Relaxed structures: Ag2Ga2STe3

In Ag2Ga2STe3 at 1.5 GPa, every Ga atom was replaced by Al or In. Each began in the structure of Ag2Ga2STe3, and the atoms and the lattice relaxed at 1.5 GPa within its symmetry.

Ag2Ga2STe3 (C2), at 1.5 GPa, relaxed in r2SCAN (our DFT code):
{"group": "C2", "cell": {"a": 12.9, "b": 6.247, "c": 6.075, "beta": 116.74}, "sites": [["Ag", "4c", 0.1101, 0.995, 0.8218], ["Ga", "4c", 0.1205, 0.4645, 0.3841], ["S", "2b", 0, 0.2717, 0.5], ["Te", "2a", 0, 0.7047, 0], ["Te", "4c", 0.246, 0.2159, 0.2571]]}

Ag2Ga2STe3 (C2), at 1.5 GPa, relaxed in LDA (VASP):
{"group": "C2", "cell": {"a": 12.824, "b": 6.061, "c": 5.941, "beta": 116.23}, "sites": [["Ag", "4c", 0.1111, 0.9976, 0.8287], ["Ga", "4c", 0.1203, 0.4624, 0.3851], ["S", "2b", 0, 0.2609, 0.5], ["Te", "2a", 0, 0.7102, 0], ["Te", "4c", 0.2478, 0.218, 0.2527]]}

Ag2Ga2STe3 (C2), at 1.5 GPa, relaxed in sX-LDA (VASP):
{"group": "C2", "cell": {"a": 12.727, "b": 6.207, "c": 6.056, "beta": 116.75}, "sites": [["Ag", "4c", 0.1119, 0.9985, 0.8382], ["Ga", "4c", 0.1199, 0.4626, 0.386], ["S", "2b", 0, 0.2665, 0.5], ["Te", "2a", 0, 0.6976, 0], ["Te", "4c", 0.2492, 0.2204, 0.2634]]}

Ag2Al2STe3 (C2), at 1.5 GPa, relaxed in HSE06 (our DFT code):
{"group": "C2", "cell": {"a": 12.867, "b": 6.238, "c": 6.113, "beta": 116.66}, "sites": [["Ag", "4c", 0.1136, 0.9991, 0.8396], ["Al", "4c", 0.1179, 0.4613, 0.3853], ["S", "2b", 0, 0.2702, 0.5], ["Te", "2a", 0, 0.6963, 0], ["Te", "4c", 0.2492, 0.2199, 0.2679]]}

Ag2Al2STe3 (C2), at 1.5 GPa, relaxed in PBEsol (our DFT code):
{"group": "C2", "cell": {"a": 12.878, "b": 6.12, "c": 6.018, "beta": 116.44}, "sites": [["Ag", "4c", 0.1117, 0.9974, 0.8272], ["Al", "4c", 0.1187, 0.4619, 0.3842], ["S", "2b", 0, 0.2668, 0.5], ["Te", "2a", 0, 0.7084, 0], ["Te", "4c", 0.2471, 0.2166, 0.2567]]}

Ag2Al2STe3 (C2), at 1.5 GPa, relaxed in r2SCAN (our DFT code):
{"group": "C2", "cell": {"a": 12.872, "b": 6.237, "c": 6.092, "beta": 116.79}, "sites": [["Ag", "4c", 0.1116, 0.9965, 0.8282], ["Al", "4c", 0.1185, 0.4626, 0.3847], ["S", "2b", 0, 0.2737, 0.5], ["Te", "2a", 0, 0.7012, 0], ["Te", "4c", 0.2469, 0.2171, 0.2626]]}

Ag2Al2STe3 (C2), at 1.5 GPa, relaxed in LDA (CP2K):
{"group": "C2", "cell": {"a": 12.812, "b": 6.089, "c": 5.966, "beta": 116.54}, "sites": [["Ag", "4c", 0.1097, 0.9958, 0.8173], ["Al", "4c", 0.1196, 0.4629, 0.3835], ["S", "2b", 0, 0.2722, 0.5], ["Te", "2a", 0, 0.7099, 0], ["Te", "4c", 0.2453, 0.2137, 0.2542]]}

Ag2In2STe3 (C2), at 1.5 GPa, relaxed in LDA (VASP):
{"group": "C2", "cell": {"a": 13.523, "b": 6.171, "c": 6.122, "beta": 115.91}, "sites": [["Ag", "4c", 0.1122, 0.9967, 0.8293], ["In", "4c", 0.1214, 0.462, 0.3815], ["S", "2b", 0, 0.2379, 0.5], ["Te", "2a", 0, 0.7362, 0], ["Te", "4c", 0.2491, 0.2178, 0.23]]}

Ag2In2STe3 (C2), at 1.5 GPa, relaxed in sX-LDA (VASP):
{"group": "C2", "cell": {"a": 13.54, "b": 6.297, "c": 6.199, "beta": 116.2}, "sites": [["Ag", "4c", 0.1121, 0.9955, 0.8326], ["In", "4c", 0.1215, 0.4631, 0.383], ["S", "2b", 0, 0.2473, 0.5], ["Te", "2a", 0, 0.7246, 0], ["Te", "4c", 0.2489, 0.219, 0.2388]]}
